Relaxed crystal structures

Y2CoMnO6 (P21/c), relaxed in r2SCAN+U:
{"group": "P2_1/c", "cell": {"a": 5.243, "b": 5.577, "c": 9.138, "beta": 124.7}, "sites": [["Y", "4e", 0.2293, 0.0717, 0.749], ["Co", "2a", 0, 0, 0], ["Mn", "2d", 0.5, 0, 0.5], ["O", "4e", 0.1517, 0.1861, 0.4482], ["O", "4e", 0.2614, 0.7096, 0.4416], ["O", "4e", 0.368, 0.0378, 0.2592]]}

Mn5O8 (R-3m), relaxed in r2SCAN+U:
{"group": "R-3m", "cell": {"a": 5.723, "c": 14.704}, "sites": [["Mn", "6c", 0, 0, 0.1474], ["Mn", "9e", 0.5, 0, 0], ["O", "6c", 0, 0, 0.3988], ["O", "18h", 0.8204, 0.1796, 0.0726]]}
